Relaxed surfaces of Be2SSe (P3m1)

Miller indices refer to the conventional cell with roughly a = 3.5 Å, c = 17.4 Å. A slab's termination, or an adsorbate's site, needn't be the most stable one. Unless it was free, the lattice is the bulk crystal's, which may come from another functional.

A (11-20) slab (36 Be, 18 S and 18 Se atoms), relaxed in r2SCAN:
72
Lattice="6.1311 0 0 0 17.496 0 0 0 22.7495" pbc="T T F"
Se 4.156 10.565 6.717
Se 1.979 13.621 6.68
Se 4.151 16.681 6.696
S 2.043 2.094 7.023
S 2.039 7.666 7.045
S 4.099 4.882 7.052
Be 2.356 11.58 7.231
Be 3.777 14.631 7.211
Be 2.352 0.14 7.299
Be 3.797 8.57 7.432
Be 3.799 2.956 7.488
Be 2.341 5.746 7.508
Be 5.07 11.369 8.566
Se 5.09 13.628 8.62
Be 1.048 14.364 8.557
Be 5.077 17.408 8.591
Be 1.037 2.734 8.741
Be 5.089 5.57 8.749
Be 1.04 8.366 8.725
Se 1.021 10.628 8.657
Se 1.017 16.617 8.651
S 5.125 2.035 8.766
S 0.997 4.866 8.8
S 5.121 7.705 8.774
Se 2.018 13.631 10.447
Se 4.094 16.621 10.448
S 2.046 2.031 10.508
Be 4.088 2.726 10.528
S 4.072 4.863 10.512
Be 2.033 5.569 10.538
S 2.046 7.702 10.513
Be 4.088 8.38 10.52
Se 4.093 10.63 10.452
Be 2.029 11.4 10.488
Be 4.088 14.387 10.477
Be 2.031 17.408 10.496
S 5.111 2.031 12.242
Be 1.022 2.726 12.221
S 1.006 4.863 12.238
Be 5.099 5.569 12.212
S 5.111 7.702 12.236
Be 1.022 8.38 12.229
Se 1.028 10.63 12.298
Be 5.094 11.4 12.262
Se 5.083 13.631 12.302
Be 1.022 14.387 12.273
Se 1.028 16.621 12.302
Be 5.096 17.408 12.254
S 4.063 4.866 13.949
S 2.059 2.035 13.984
Be 4.103 2.734 14.009
Be 2.024 5.57 14
S 2.055 7.705 13.975
Be 4.105 8.366 14.024
Se 4.087 10.628 14.092
Se 2.025 13.628 14.13
Se 4.083 16.617 14.098
Be 2.004 11.369 14.183
Be 4.114 14.364 14.192
Be 2.011 17.408 14.159
Be 5.406 5.746 15.242
Be 0.734 2.956 15.261
Be 0.732 8.57 15.318
Be 5.417 0.14 15.451
Be 5.421 11.58 15.519
Be 0.712 14.631 15.539
S 5.108 2.094 15.727
S 1.034 4.882 15.698
S 5.105 7.666 15.705
Se 1.09 10.565 16.032
Se 5.045 13.621 16.069
Se 1.086 16.681 16.054

A (10-10) slab (24 Be, 12 S and 12 Se atoms), relaxed in r2SCAN with the first 24 atoms held:
48
Lattice="3.5398 0 0 0 17.496 0 0 0 24.1185" pbc="T T F"
S 0 2.099 10.016
Be 0 5.586 10.016
S 0 7.707 10.016
Be 0 11.416 10.016
Se 0 13.653 10.016
Be 0 17.484 10.016
Be 1.77 2.782 11.037
S 1.77 4.902 11.037
Be 1.77 8.376 11.037
Se 1.77 10.624 11.037
Be 1.77 14.444 11.037
Se 1.77 16.679 11.037
S 1.77 2.099 13.081
Be 1.77 5.586 13.081
S 1.77 7.707 13.081
Be 1.77 11.416 13.081
Se 1.77 13.653 13.081
Be 1.77 17.484 13.081
Be 0 2.782 14.103
S 0 4.902 14.103
Be 0 8.376 14.103
Se 0 10.624 14.103
Be 0 14.444 14.103
Se 0 16.679 14.103
Se 1.77 13.709 6.714
S 1.77 2.158 6.985
S 1.77 7.727 6.996
Be 1.77 11.712 7.316
Be 1.77 0.241 7.362
Be 1.77 5.841 7.5
Be 0 14.335 7.843
Be 0 8.328 7.95
Se 0 10.637 7.878
Se 0 16.646 7.876
Be 0 2.729 7.962
S 0 4.892 8.004
S 0 2.065 16.125
S 0 7.717 16.125
Be 0 5.538 16.151
Be 0 11.31 16.269
Se 0 13.643 16.255
Be 0 17.383 16.253
Be 1.77 3.03 16.621
Be 1.77 8.669 16.661
Be 1.77 14.736 16.805
S 1.77 4.926 17.109
Se 1.77 10.636 17.375
Se 1.77 16.746 17.385
